Relaxed structures from a DFT study of Nb on Mo's site at the 1/2⟨111⟩ edge dislocation in Mo (Im-3m)

They can include metastable forms and reference structures, such as a clean host or a free molecule. Learned potentials proposed many of the starting structures, and made any amorphous part.

The defect in the dipole's cell (Mo608Nb), relaxed in PBEsol with the first 427 atoms held:
609
Lattice="39.4671 0 0 0.48 30.9928 -2.5555 0 0 7.6665" pbc="T T T"
Mo 0.737 15.525 -1.279
Mo 3.352 15.666 -1.283
Mo 16.553 15.688 -1.271
Mo 5.978 15.79 -1.285
Mo 13.926 15.808 -1.269
Mo 8.623 15.868 -1.281
Mo 11.278 15.875 -1.274
Mo 29.684 19.533 -1.282
Mo 27.104 19.623 -1.289
Mo 32.266 19.604 -1.273
Mo 24.531 19.795 -1.278
Mo 34.839 19.768 -1.281
Mo 37.435 19.928 -1.289
Mo 21.933 19.953 -1.27
Mo 0.596 20.058 -1.292
Mo 19.305 20.083 -1.265
Mo 3.249 20.169 -1.292
Mo 16.651 20.191 -1.264
Mo 5.921 20.255 -1.288
Mo 8.605 20.305 -1.281
Mo 11.294 20.31 -1.274
Mo 13.979 20.27 -1.267
Mo 27.971 24.166 -1.327
Mo 25.057 24.304 -1.307
Mo 22.265 24.427 -1.293
Mo 37.087 24.398 -1.264
Mo 19.516 24.539 -1.283
Mo 39.84 24.508 -1.276
Mo 3.116 24.606 -1.279
Mo 16.776 24.633 -1.279
Mo 5.853 24.684 -1.278
Mo 8.585 24.732 -1.278
Mo 11.314 24.739 -1.277
Mo 14.043 24.704 -1.277
Mo 28.253 28.445 -1.284
Mo 31.094 28.434 -1.273
Mo 33.944 28.545 -1.273
Mo 25.401 28.574 -1.285
Mo 22.545 28.731 -1.287
Mo 36.798 28.696 -1.271
Mo 39.632 28.833 -1.274
Mo 19.711 28.874 -1.284
Mo 2.982 28.958 -1.275
Mo 16.897 29.002 -1.282
Mo 5.782 29.067 -1.276
Mo 8.563 29.141 -1.276
Mo 14.105 29.103 -1.283
Mo 11.332 29.156 -1.281
Mo 31.349 24.154 -1.236
Mo 34.287 24.279 -1.249
Mo 7.921 9.15 -0.061
Mo 0.536 0.027 -0.001
Mo 17.433 0.123 -0.001
Mo 3.369 0.162 -0.002
Mo 6.193 0.287 -0.003
Mo 14.602 0.259 -0.001
Mo 8.998 0.365 -0.001
Mo 11.792 0.355 -0.001
Mo 37.024 4.211 -0.005
Mo 0.342 4.321 -0.009
Mo 3.151 4.448 -0.015
Mo 6.005 4.602 -0.018
Mo 14.806 4.567 0.015
Mo 11.882 4.737 0
Mo 8.942 4.756 -0.001
Mo 36.887 8.604 0.007
Mo 39.581 8.703 0.005
Mo 2.783 8.817 0
Mo 5.402 8.957 -0.021
Mo 10.372 9.237 0.008
Mo 36.768 13.08 0.011
Mo 39.395 13.207 0.009
Mo 2.541 13.349 0.006
Mo 5.145 13.5 0.004
Mo 7.76 13.626 0.002
Mo 13.021 13.609 -0.001
Mo 10.391 13.67 0
Mo 34.056 17.456 -0.006
Mo 36.662 17.604 -0.008
Mo 39.271 17.75 -0.011
Mo 2.426 17.883 -0.013
Mo 18.353 17.864 0.012
Mo 5.066 17.995 -0.012
Mo 15.719 17.981 0.014
Mo 7.724 18.072 -0.007
Mo 10.396 18.096 0.002
Mo 13.065 18.064 0.01
Mo 28.889 21.777 -0.039
Mo 31.322 21.8 0.047
Mo 26.404 21.953 -0.046
Mo 33.816 21.99 0.031
Mo 23.836 22.123 -0.01
Mo 36.407 22.143 0.001
Mo 21.19 22.253 0.002
Mo 39.064 22.264 -0.007
Mo 2.286 22.367 -0.008
Mo 15.813 22.448 0.007
Mo 18.508 22.36 0.006
Mo 4.986 22.452 -0.007
Mo 7.693 22.509 -0.004
Mo 10.401 22.529 0.001
Mo 13.109 22.507 0.004
Mo 30.154 26.221 -0.002
Mo 27.205 26.314 -0.014
Mo 33.105 26.345 0.016
Mo 24.314 26.489 -0.017
Mo 35.979 26.508 0.014
Mo 21.483 26.634 -0.013
Mo 38.8 26.642 0.008
Mo 2.124 26.756 0.004
Mo 18.688 26.756 -0.007
Mo 4.898 26.854 0.002
Mo 7.657 26.924 0.001
Mo 10.407 26.95 0
Mo 13.156 26.926 -0.003
Mo 15.914 26.857 -0.004
Mo 32.944 30.681 0
Mo 35.763 30.797 -0.001
Mo 38.594 30.931 -0.001
Mo 12.836 9.119 0.058
Mo 4.847 6.682 1.25
Mo 7.726 6.818 1.226
Mo 26.007 24.257 1.242
Mo 36.157 2.006 1.274
Mo 38.969 2.127 1.272
Mo 2.33 2.26 1.269
Mo 5.179 2.408 1.269
Mo 8.033 2.543 1.271
Mo 13.721 2.477 1.281
Mo 10.875 2.571 1.279
Mo 36.044 6.367 1.277
Mo 38.785 6.46 1.275
Mo 2.066 6.567 1.267
Mo 14.068 6.742 1.31
Mo 11.056 6.852 1.3
Mo 35.934 10.801 1.29
Mo 38.594 10.906 1.29
Mo 1.764 11.03 1.288
Mo 4.369 11.178 1.281
Mo 6.945 11.353 1.271
Mo 12.107 11.42 1.286
Mo 9.524 11.462 1.274
Mo 35.846 15.293 1.283
Mo 38.463 15.43 1.279
Mo 1.608 15.573 1.275
Mo 4.225 15.71 1.271
Mo 6.857 15.822 1.271
Mo 14.804 15.772 1.287
Mo 9.509 15.879 1.276
Mo 12.163 15.86 1.284
Mo 30.546 19.54 1.279
Mo 27.963 19.579 1.267
Mo 25.39 19.734 1.272
Mo 33.125 19.651 1.282
Mo 35.701 19.825 1.271
Mo 22.803 19.905 1.283
Mo 20.184 20.042 1.288
Mo 38.308 19.973 1.265
Mo 1.477 20.097 1.264
Mo 4.138 20.201 1.263
Mo 14.872 20.248 1.29
Mo 17.538 20.157 1.291
Mo 6.814 20.276 1.27
Mo 9.502 20.311 1.276
Mo 12.19 20.302 1.284
Mo 29.027 24.149 1.255
Mo 32.351 24.185 1.327
Mo 35.228 24.321 1.302
Mo 23.188 24.387 1.257
Mo 38.007 24.436 1.286
Mo 1.288 24.542 1.279
Mo 20.43 24.503 1.27
Mo 4.029 24.635 1.277
Mo 17.689 24.604 1.276
Mo 6.765 24.704 1.276
Mo 9.495 24.739 1.278
Mo 12.223 24.732 1.278
Mo 14.953 24.684 1.278
Mo 29.2 28.429 1.274
Mo 26.354 28.522 1.272
Mo 32.042 28.46 1.282
Mo 34.896 28.595 1.284
Mo 23.495 28.68 1.269
Mo 37.745 28.743 1.284
Mo 20.653 28.828 1.27
Mo 1.106 28.876 1.282
Mo 3.917 28.997 1.28
Mo 17.833 28.961 1.272
Mo 6.712 29.097 1.28
Mo 12.255 29.145 1.275
Mo 15.033 29.074 1.272
Mo 9.486 29.154 1.278
Mo 37.95 4.246 2.55
Mo 1.275 4.361 2.545
Mo 4.096 4.495 2.539
Mo 6.971 4.659 2.537
Mo 6.254 9.014 2.521
Mo 8.748 9.203 2.507
Mo 34.926 17.504 2.549
Mo 37.531 17.654 2.547
Mo 0.676 17.796 2.544
Mo 3.303 17.923 2.542
Mo 5.95 18.025 2.544
Mo 29.695 21.763 2.547
Mo 27.233 21.879 2.495
Mo 24.703 22.072 2.538
Mo 0.491 22.3 2.548
Mo 3.185 22.398 2.547
Mo 5.887 22.475 2.549
Mo 25.269 26.432 2.539
Mo 22.421 26.589 2.541
Mo 19.617 26.718 2.547
Mo 1.48 0.072 2.554
Mo 4.312 0.206 2.554
Mo 15.544 0.216 2.554
Mo 7.13 0.321 2.553
Mo 12.727 0.331 2.556
Mo 9.93 0.373 2.554
Mo 35.176 4.148 2.552
Mo 12.871 4.684 2.567
Mo 9.923 4.78 2.555
Mo 37.787 8.635 2.562
Mo 1.008 8.739 2.56
Mo 3.665 8.86 2.552
Mo 13.665 9.045 2.599
Mo 11.18 9.222 2.593
Mo 37.646 13.12 2.566
Mo 0.801 13.253 2.564
Mo 3.409 13.399 2.561
Mo 6.015 13.547 2.559
Mo 13.892 13.569 2.553
Mo 8.635 13.652 2.557
Mo 11.269 13.661 2.556
Mo 32.312 17.377 2.552
Mo 19.227 17.82 2.566
Mo 16.6 17.945 2.569
Mo 13.952 18.041 2.567
Mo 8.614 18.086 2.55
Mo 11.287 18.092 2.56
Mo 32.148 21.854 2.614
Mo 34.668 22.046 2.574
Mo 22.076 22.214 2.556
Mo 37.289 22.186 2.553
Mo 19.405 22.326 2.561
Mo 16.712 22.421 2.562
Mo 8.596 22.52 2.553
Mo 11.304 22.526 2.557
Mo 14.012 22.491 2.56
Mo 31.135 26.246 2.554
Mo 28.195 26.261 2.554
Mo 34.071 26.401 2.572
Mo 36.924 26.555 2.568
Mo 39.732 26.682 2.562
Mo 3.05 26.791 2.558
Mo 16.837 26.826 2.55
Mo 5.819 26.882 2.557
Mo 8.574 26.938 2.556
Mo 11.323 26.948 2.554
Mo 14.074 26.907 2.552
Mo 33.881 30.716 2.556
Mo 36.706 30.841 2.555
Mo 39.539 30.976 2.555
Mo 34.292 1.935 3.829
Mo 37.092 2.045 3.829
Mo 0.443 2.17 3.827
Mo 3.277 2.308 3.824
Mo 14.674 2.425 3.839
Mo 6.132 2.458 3.825
Mo 8.98 2.568 3.826
Mo 11.822 2.555 3.837
Mo 36.957 6.397 3.832
Mo 0.233 6.494 3.828
Mo 2.987 6.605 3.816
Mo 5.788 6.724 3.801
Mo 8.73 6.847 3.791
Mo 36.823 10.834 3.845
Mo 39.476 10.945 3.845
Mo 2.636 11.076 3.842
Mo 5.231 11.236 3.833
Mo 7.805 11.399 3.826
Mo 12.967 11.376 3.841
Mo 10.387 11.468 3.835
Mo 34.094 15.213 3.839
Mo 36.719 15.337 3.837
Mo 39.334 15.478 3.833
Mo 2.48 15.62 3.828
Mo 15.679 15.732 3.841
Mo 5.101 15.752 3.825
Mo 7.739 15.848 3.828
Mo 13.045 15.837 3.841
Mo 10.394 15.881 3.835
Mo 28.822 19.548 3.825
Mo 31.406 19.565 3.838
Mo 26.245 19.673 3.825
Mo 33.982 19.707 3.835
Mo 23.668 19.852 3.836
Mo 36.566 19.879 3.825
Mo 21.06 19.999 3.843
Mo 39.184 20.016 3.82
Mo 2.362 20.134 3.819
Mo 18.423 20.121 3.846
Mo 5.028 20.23 3.821
Mo 15.762 20.221 3.846
Mo 7.709 20.293 3.827
Mo 10.398 20.313 3.834
Mo 13.085 20.288 3.841
Mo 30.25 24.149 3.846
Mo 26.979 24.205 3.786
Mo 24.119 24.346 3.808
Mo 21.346 24.466 3.824
Mo 38.925 24.473 3.838
Mo 2.202 24.575 3.833
Mo 18.602 24.572 3.83
Mo 4.942 24.661 3.832
Mo 7.675 24.72 3.832
Mo 10.405 24.741 3.833
Mo 13.133 24.72 3.833
Mo 15.864 24.66 3.832
Mo 30.148 28.426 3.835
Mo 27.305 28.478 3.828
Mo 32.991 28.498 3.837
Mo 24.448 28.627 3.825
Mo 35.848 28.646 3.84
Mo 21.598 28.781 3.825
Mo 38.689 28.789 3.839
Mo 2.045 28.918 3.836
Mo 18.771 28.919 3.827
Mo 4.851 29.034 3.835
Mo 15.964 29.04 3.828
Mo 7.638 29.122 3.835
Mo 13.179 29.128 3.829
Mo 10.409 29.159 3.832
Mo 12.106 6.833 3.881
Mo 33.33 24.232 3.87
Mo 36.161 24.359 3.853
Mo 2.425 0.117 5.11
Mo 5.254 0.248 5.109
Mo 16.488 0.17 5.109
Mo 8.065 0.348 5.109
Mo 13.663 0.298 5.111
Mo 10.86 0.369 5.109
Mo 36.099 4.179 5.106
Mo 38.878 4.283 5.103
Mo 2.211 4.403 5.099
Mo 5.047 4.546 5.093
Mo 13.843 4.626 5.127
Mo 7.948 4.712 5.099
Mo 10.895 4.772 5.108
Mo 38.685 8.668 5.117
Mo 1.898 8.776 5.114
Mo 4.54 8.907 5.101
Mo 7.095 9.082 5.061
Mo 9.574 9.234 5.087
Mo 35.888 13.042 5.121
Mo 38.521 13.163 5.121
Mo 1.672 13.3 5.119
Mo 4.277 13.45 5.115
Mo 14.762 13.523 5.107
Mo 6.886 13.59 5.114
Mo 12.146 13.64 5.111
Mo 9.513 13.667 5.112
Mo 33.185 17.413 5.106
Mo 35.794 17.554 5.105
Mo 38.4 17.703 5.101
Mo 1.55 17.84 5.099
Mo 17.478 17.906 5.124
Mo 4.184 17.96 5.098
Mo 14.837 18.013 5.123
Mo 6.836 18.051 5.101
Mo 9.504 18.094 5.109
Mo 12.177 18.081 5.118
Mo 28.059 21.819 5.053
Mo 30.495 21.768 5.135
Mo 25.558 22.018 5.081
Mo 35.532 22.096 5.119
Mo 22.958 22.17 5.108
Mo 38.174 22.226 5.106
Mo 1.388 22.334 5.103
Mo 20.299 22.291 5.116
Mo 4.085 22.426 5.103
Mo 17.611 22.392 5.118
Mo 6.79 22.494 5.105
Mo 9.499 22.527 5.11
Mo 12.207 22.519 5.113
Mo 14.913 22.471 5.117
Mo 29.181 26.228 5.112
Mo 32.129 26.291 5.121
Mo 26.233 26.372 5.093
Mo 23.365 26.541 5.095
Mo 35.029 26.457 5.126
Mo 37.864 26.6 5.121
Mo 1.196 26.72 5.116
Mo 20.548 26.677 5.101
Mo 3.974 26.824 5.113
Mo 17.761 26.792 5.105
Mo 6.739 26.905 5.112
Mo 9.491 26.947 5.111
Mo 12.239 26.94 5.108
Mo 14.993 26.884 5.107
Mo 32.009 30.654 5.112
Mo 34.821 30.755 5.111
Mo 37.65 30.886 5.111
Mo 12.011 9.179 5.168
Mo 32.975 21.922 5.159
Mo 6.746 6.771 6.35
Mo 35.223 1.969 6.385
Mo 38.03 2.085 6.383
Mo 1.385 2.214 6.382
Mo 4.227 2.357 6.38
Mo 15.628 2.372 6.396
Mo 7.084 2.505 6.384
Mo 12.77 2.521 6.391
Mo 9.927 2.575 6.386
Mo 37.871 6.428 6.387
Mo 1.149 6.53 6.381
Mo 3.913 6.644 6.367
Mo 13.098 6.794 6.433
Mo 9.837 6.851 6.375
Mo 37.71 10.868 6.401
Mo 0.888 10.987 6.401
Mo 3.505 11.125 6.396
Mo 6.089 11.297 6.385
Mo 13.826 11.325 6.396
Mo 8.665 11.438 6.381
Mo 11.248 11.452 6.396
Mo 34.971 15.251 6.394
Mo 37.592 15.383 6.391
Mo 19.165 15.549 -1.276
Mo 28.754 4.049 0.001
Mo 26.002 4.089 0.003
Mo 31.501 4.062 -0.003
Mo 34.255 4.12 -0.004
Mo 23.237 4.174 0.001
Mo 20.455 4.28 0.006
Mo 17.652 4.41 0.013
Mo 26.07 8.508 0.006
Mo 28.775 8.474 -0.006
Mo 31.479 8.481 -0.001
Mo 34.186 8.527 0.004
Mo 23.355 8.578 0.002
Mo 20.664 8.673 -0.003
Mo 17.995 8.785 -0.002
Mo 15.367 8.926 0.016
Mo 28.788 12.913 -0.005
Mo 31.46 12.917 0.003
Mo 26.123 12.964 -0.012
Mo 34.122 12.977 0.009
Mo 23.472 13.054 -0.017
Mo 20.843 13.181 -0.013
Mo 18.232 13.321 -0.008
Mo 15.63 13.474 -0.004
Mo 28.803 17.34 -0.002
Mo 26.179 17.431 0
Mo 31.437 17.351 -0.004
Mo 23.574 17.577 0.002
Mo 20.969 17.729 0.008
Mo 30.146 30.627 -0.001
Mo 27.348 30.668 -0.002
Mo 24.531 30.782 -0.001
Mo 21.696 30.923 -0.001
Mo 30.589 1.846 1.276
Mo 25.041 1.926 1.281
Mo 27.821 1.852 1.279
Mo 33.363 1.905 1.274
Mo 22.24 2.035 1.281
Mo 19.419 2.169 1.283
Mo 16.579 2.318 1.284
Mo 25.12 6.311 1.276
Mo 27.856 6.265 1.273
Mo 30.581 6.261 1.275
Mo 33.31 6.298 1.276
Mo 22.378 6.392 1.28
Mo 19.64 6.495 1.284
Mo 16.884 6.612 1.296
Mo 27.888 10.703 1.268
Mo 30.573 10.691 1.275
Mo 33.259 10.726 1.284
Mo 22.528 10.846 1.265
Mo 25.201 10.757 1.263
Mo 19.885 10.958 1.266
Mo 17.266 11.094 1.27
Mo 14.68 11.265 1.281
Mo 27.911 15.143 1.27
Mo 30.565 15.124 1.277
Mo 25.268 15.227 1.267
Mo 33.215 15.181 1.283
Mo 22.645 15.36 1.27
Mo 20.035 15.501 1.276
Mo 17.425 15.643 1.283
Mo 26.968 8.493 2.539
Mo 29.675 8.472 2.549
Mo 21.558 8.64 2.55
Mo 24.251 8.552 2.534
Mo 27.007 12.936 2.545
Mo 24.35 13.024 2.538
Mo 21.716 13.139 2.54
Mo 19.1 13.273 2.546
Mo 18.378 0.074 2.554
Mo 29.668 4.049 2.554
Mo 24.157 4.139 2.556
Mo 26.917 4.074 2.558
Mo 32.418 4.077 2.552
Mo 21.383 4.239 2.559
Mo 18.589 4.363 2.566
Mo 15.761 4.51 2.571
Mo 32.381 8.492 2.557
Mo 35.088 8.55 2.561
Mo 18.88 8.746 2.552
Mo 16.234 8.876 2.563
Mo 29.678 12.907 2.553
Mo 32.349 12.931 2.561
Mo 35.006 13.008 2.565
Mo 16.497 13.422 2.551
Mo 29.681 17.332 2.553
Mo 27.051 17.391 2.555
Mo 24.441 17.526 2.557
Mo 21.838 17.679 2.561
Mo 28.282 30.644 2.554
Mo 31.076 30.636 2.555
Mo 25.472 30.739 2.554
Mo 22.641 30.875 2.554
Mo 28.742 1.843 3.833
Mo 25.969 1.895 3.836
Mo 31.512 1.859 3.83
Mo 23.176 1.996 3.836
Mo 20.361 2.122 3.838
Mo 17.529 2.267 3.839
Mo 26.037 6.281 3.823
Mo 28.763 6.259 3.829
Mo 31.49 6.269 3.831
Mo 34.221 6.317 3.832
Mo 23.29 6.359 3.83
Mo 20.552 6.457 3.835
Mo 17.807 6.573 3.847
Mo 26.098 10.745 3.812
Mo 28.782 10.693 3.825
Mo 31.469 10.697 3.834
Mo 34.152 10.747 3.842
Mo 23.416 10.817 3.816
Mo 20.763 10.921 3.819
Mo 18.137 11.046 3.824
Mo 15.539 11.204 3.832
Mo 28.794 15.126 3.827
Mo 31.45 15.135 3.835
Mo 26.146 15.193 3.823
Mo 23.518 15.313 3.824
Mo 20.904 15.454 3.83
Mo 18.295 15.596 3.837
Mo 15.016 6.695 3.86
Mo 19.324 0.026 5.11
Mo 25.08 4.111 5.113
Mo 27.838 4.056 5.113
Mo 30.584 4.053 5.108
Mo 33.336 4.097 5.107
Mo 22.308 4.203 5.113
Mo 19.524 4.321 5.119
Mo 16.709 4.458 5.125
Nb 25.16 8.528 5.104
Mo 27.885 8.482 5.106
Mo 30.574 8.474 5.108
Mo 33.286 8.508 5.114
Mo 22.442 8.609 5.103
Mo 35.988 8.576 5.117
Mo 19.774 8.708 5.107
Mo 17.111 8.829 5.113
Mo 14.512 8.981 5.139
Mo 27.899 12.924 5.103
Mo 30.569 12.908 5.111
Mo 25.235 12.992 5.096
Mo 33.237 12.951 5.118
Mo 22.591 13.099 5.094
Mo 19.971 13.226 5.1
Mo 17.364 13.371 5.105
Mo 30.559 17.335 5.109
Mo 27.926 17.36 5.11
Mo 25.309 17.476 5.112
Mo 22.706 17.629 5.115
Mo 20.099 17.774 5.12
Mo 29.214 30.63 5.111
Mo 26.411 30.7 5.109
Mo 23.587 30.828 5.11
Mo 20.75 30.97 5.11
Mo 29.666 1.84 6.388
Mo 26.896 1.871 6.391
Mo 32.436 1.879 6.385
Mo 24.11 1.958 6.392
Mo 21.303 2.079 6.393
Mo 18.476 2.217 6.395
Mo 24.201 6.325 6.396
Mo 26.947 6.273 6.389
Mo 29.673 6.255 6.387
Mo 32.399 6.282 6.386
Mo 35.133 6.341 6.388
Mo 21.467 6.426 6.392
Mo 18.725 6.533 6.397
Mo 15.955 6.653 6.412
Mo 26.993 10.72 6.381
Mo 29.679 10.692 6.386
Mo 32.364 10.709 6.391
Mo 24.305 10.794 6.382
Mo 35.045 10.773 6.399
Mo 21.645 10.88 6.376
Mo 19.009 11.001 6.378
Mo 16.402 11.146 6.384
Mo 29.68 15.122 6.385
Mo 27.027 15.165 6.379
Mo 32.333 15.155 6.392
Mo 24.392 15.269 6.378
Mo 21.775 15.404 6.383

The defect in the perfect supercell (Mo215Nb), relaxed in PBEsol with the first 40 atoms held:
216
Lattice="21.6841 0 0 10.8421 19.9182 3.8332 0 0 7.6665" pbc="T T T"
Mo 13.553 0 0
Mo 14.456 0 2.556
Mo 14.456 8.853 2.556
Mo 9.035 13.279 2.556
Mo 11.746 13.279 2.556
Mo 14.456 13.279 2.556
Mo 17.167 13.279 2.556
Mo 13.553 2.213 3.833
Mo 13.553 6.639 3.833
Mo 13.553 11.066 3.833
Mo 21.684 15.492 3.833
Mo 24.395 15.492 3.833
Mo 27.105 15.492 3.833
Mo 12.649 0 5.111
Mo 12.649 8.853 5.111
Mo 9.939 13.279 5.111
Mo 12.649 13.279 5.111
Mo 15.36 13.279 5.111
Mo 18.07 13.279 5.111
Mo 23.491 17.705 5.111
Mo 26.202 17.705 5.111
Mo 11.746 11.066 6.389
Mo 14.456 11.066 6.389
Mo 19.877 15.492 6.389
Mo 22.588 15.492 6.389
Mo 25.298 15.492 6.389
Mo 28.009 15.492 6.389
Mo 13.553 8.853 7.667
Mo 10.842 13.279 7.667
Mo 13.553 13.279 7.667
Mo 16.263 13.279 7.667
Mo 24.395 17.705 7.667
Mo 12.649 11.066 8.944
Mo 15.36 11.066 8.944
Mo 20.781 15.492 8.944
Mo 23.491 15.492 8.944
Mo 26.202 15.492 8.944
Mo 28.912 15.492 8.944
Mo 22.588 17.705 10.222
Mo 25.298 17.705 10.222
Mo 8.134 -0.002 0
Mo 10.843 0 0
Mo 16.262 0 0.001
Mo 18.972 -0.001 0.001
Mo 1.801 2.198 1.288
Mo 4.524 2.206 1.281
Mo 7.234 2.208 1.279
Mo 9.94 2.213 1.277
Mo 12.65 2.212 1.278
Mo 15.359 2.213 1.278
Mo 18.068 2.213 1.279
Mo 20.777 2.211 1.281
Mo 4.524 6.647 1.281
Mo 7.233 6.644 1.279
Mo 12.65 6.64 1.278
Mo 15.359 6.64 1.279
Mo 18.069 6.64 1.279
Mo 20.777 6.642 1.281
Mo 23.486 6.655 1.287
Mo 0.904 0.001 2.555
Mo 9.038 -0.002 2.556
Mo 11.746 0 2.555
Mo 17.166 -0.001 2.556
Mo 19.875 -0.002 2.556
Mo 3.624 4.426 2.57
Mo 6.332 4.426 2.554
Mo 9.038 4.426 2.554
Mo 11.747 4.426 2.555
Mo 14.456 4.426 2.556
Mo 17.166 4.427 2.556
Mo 19.874 4.427 2.561
Mo 22.583 4.427 2.567
Mo 6.328 8.857 2.558
Mo 9.037 8.854 2.556
Mo 11.746 8.853 2.555
Mo 17.166 8.854 2.556
Mo 19.876 8.855 2.556
Mo 22.587 8.853 2.555
Mo 25.301 8.857 2.558
Mo 19.877 13.28 2.555
Mo 22.588 13.28 2.556
Mo 25.298 13.281 2.555
Mo 28.009 13.279 2.556
Mo 2.711 2.208 3.834
Mo 5.427 2.208 3.832
Mo 8.135 2.212 3.832
Mo 10.844 2.213 3.833
Mo 16.262 2.213 3.834
Mo 18.971 2.212 3.835
Mo 21.678 2.21 3.837
Mo 5.428 6.643 3.832
Mo 8.135 6.641 3.833
Mo 10.844 6.64 3.833
Mo 16.262 6.64 3.834
Mo 18.972 6.641 3.835
Mo 21.678 6.644 3.836
Mo 24.395 6.645 3.834
Mo 8.133 11.067 3.834
Mo 10.843 11.066 3.834
Mo 16.262 11.066 3.833
Mo 18.973 11.067 3.833
Mo 21.683 11.069 3.834
Mo 24.395 11.066 3.834
Mo 27.107 11.069 3.833
Mo 10.842 15.491 3.833
Mo 13.553 15.491 3.834
Mo 16.264 15.491 3.834
Mo 18.974 15.492 3.833
Mo 29.816 15.492 3.833
Mo 10.839 19.914 3.833
Mo 13.553 19.913 3.834
Mo 16.266 19.914 3.836
Mo 4.518 0 5.113
Mo 9.94 -0.001 5.111
Mo 15.359 0 5.112
Mo 18.068 -0.002 5.112
Mo 4.523 4.426 5.102
Mo 7.233 4.426 5.107
Mo 9.94 4.426 5.111
Mo 12.65 4.426 5.111
Mo 15.359 4.426 5.112
Mo 18.068 4.427 5.113
Mo 20.774 4.427 5.114
Mo 23.482 4.427 5.099
Mo 7.23 8.855 5.111
Mo 9.94 8.854 5.111
Mo 15.359 8.853 5.112
Mo 18.068 8.855 5.111
Mo 20.778 8.857 5.11
Mo 23.489 8.858 5.11
Mo 26.202 8.852 5.113
Mo 7.229 13.28 5.112
Mo 20.781 13.28 5.111
Mo 23.491 13.28 5.111
Mo 26.202 13.28 5.112
Mo 9.938 17.704 5.112
Mo 12.649 17.704 5.112
Mo 15.361 17.703 5.112
Mo 18.072 17.703 5.111
Mo 20.782 17.704 5.111
Mo 28.911 17.704 5.111
Mo 3.62 2.198 6.381
Mo 6.329 2.211 6.387
Mo 9.037 2.212 6.388
Mo 11.747 2.213 6.388
Mo 14.456 2.213 6.389
Mo 17.166 2.213 6.391
Mo 19.873 2.209 6.389
Mo 22.582 2.206 6.388
Mo 6.329 6.642 6.387
Mo 9.037 6.64 6.388
Mo 11.747 6.64 6.388
Mo 14.455 6.64 6.389
Mo 17.166 6.639 6.391
Mo 19.872 6.644 6.389
Mo 22.582 6.647 6.387
Mo 3.621 6.655 6.381
Mo 6.325 11.067 6.389
Mo 9.036 11.067 6.389
Mo 17.166 11.067 6.389
Mo 19.876 11.068 6.389
Mo 22.587 11.068 6.389
Mo 25.299 11.067 6.389
Mo 9.035 15.491 6.389
Mo 11.746 15.491 6.389
Mo 14.456 15.491 6.389
Mo 17.167 15.491 6.389
Mo 14.459 19.913 6.392
Mo 17.17 19.914 6.391
Nb 2.711 4.426 7.668
Mo 5.442 4.426 7.667
Mo 8.132 4.426 7.665
Mo 10.845 4.426 7.666
Mo 13.553 4.426 7.667
Mo 16.261 4.427 7.668
Mo 18.975 4.426 7.669
Mo 21.664 4.427 7.668
Mo 5.425 8.857 7.668
Mo 8.134 8.854 7.667
Mo 10.843 8.853 7.667
Mo 16.262 8.853 7.667
Mo 18.972 8.855 7.667
Mo 21.681 8.857 7.665
Mo 24.395 8.858 7.667
Mo 8.132 13.279 7.667
Mo 18.973 13.279 7.667
Mo 21.684 13.28 7.667
Mo 24.395 13.28 7.667
Mo 27.106 13.28 7.667
Mo 10.841 17.702 7.667
Mo 13.553 17.705 7.667
Mo 16.264 17.702 7.667
Mo 18.975 17.704 7.667
Mo 21.685 17.705 7.667
Mo 27.105 17.705 7.666
Mo 29.815 17.704 7.667
Mo 9.94 6.64 8.943
Mo 7.23 11.068 8.944
Mo 9.94 11.067 8.945
Mo 18.069 11.067 8.944
Mo 20.781 11.067 8.945
Mo 23.491 11.068 8.945
Mo 26.203 11.068 8.945
Mo 9.939 15.491 8.944
Mo 12.649 15.49 8.945
Mo 15.36 15.491 8.945
Mo 18.07 15.491 8.945
Mo 12.647 19.914 8.943
Mo 18.072 19.916 8.945
Mo 31.62 19.915 8.943
Mo 11.745 17.703 10.223
Mo 14.456 17.703 10.222
Mo 17.167 17.704 10.222
Mo 19.878 17.704 10.222
Mo 28.008 17.704 10.222
Mo 30.718 17.703 10.223
